Relaxed structures: I4/mmm Sr4P2O(001) on Fm-3m MgO(100)

2 cells of Sr4P2O(001) on 5 of MgO(100), with [110] along [01-3]; the film is strained by −2.5% and −2.5% in the plane and +1.4% along its normal. The learned potential PET-MAD placed the film on the substrate, for up to three pairs of terminations. DFT then relaxed up to 6 Å on each side of the interface, with the rest of the substrate held and the rest of the film rigid, and the same atoms of each slab alone.

The strained slab of I4/mmm Sr4P2O(001) alone (6 O, 12 P and 24 Sr atoms), relaxed in r2SCAN+rVV10:
42
Lattice="2.9591 5.9181 0 -5.9181 2.9591 0 0 0 35.84" pbc="T T F"
Sr -2.23 3.602 7.034
Sr 2.207 5.079 7.034
P 0.729 2.122 7.582
P -0.75 6.559 7.582
O -2.23 3.601 9.583
O 2.208 5.08 9.583
Sr -1.304 1.444 9.766
Sr -4.388 2.676 9.765
Sr -0.073 4.527 9.768
Sr -3.155 5.759 9.768
P 0.729 2.124 12.044
P -0.751 6.562 12.044
Sr -2.231 3.603 12.676
Sr 2.208 5.082 12.676
Sr 0.727 2.124 15.095
Sr -0.752 6.563 15.095
P -2.231 3.604 15.728
P 2.208 5.084 15.728
Sr -1.491 1.385 17.928
O 0.729 2.125 17.926
Sr -4.452 2.864 17.927
Sr -0.013 4.343 17.927
Sr -2.97 5.823 17.928
O -0.751 6.563 17.926
P -2.231 3.603 20.128
P 2.208 5.083 20.128
Sr 0.728 2.123 20.76
Sr -0.751 6.562 20.76
Sr -2.232 3.604 23.179
Sr 2.207 5.083 23.179
P 0.728 2.125 23.812
P -0.752 6.563 23.812
Sr -1.499 1.382 26.068
Sr -4.453 2.865 26.072
Sr -0.014 4.345 26.072
Sr -2.979 5.821 26.068
O -2.232 3.602 26.234
O 2.206 5.082 26.234
P 0.727 2.118 28.246
P -0.753 6.557 28.246
Sr -2.236 3.611 28.829
Sr 2.203 5.09 28.829
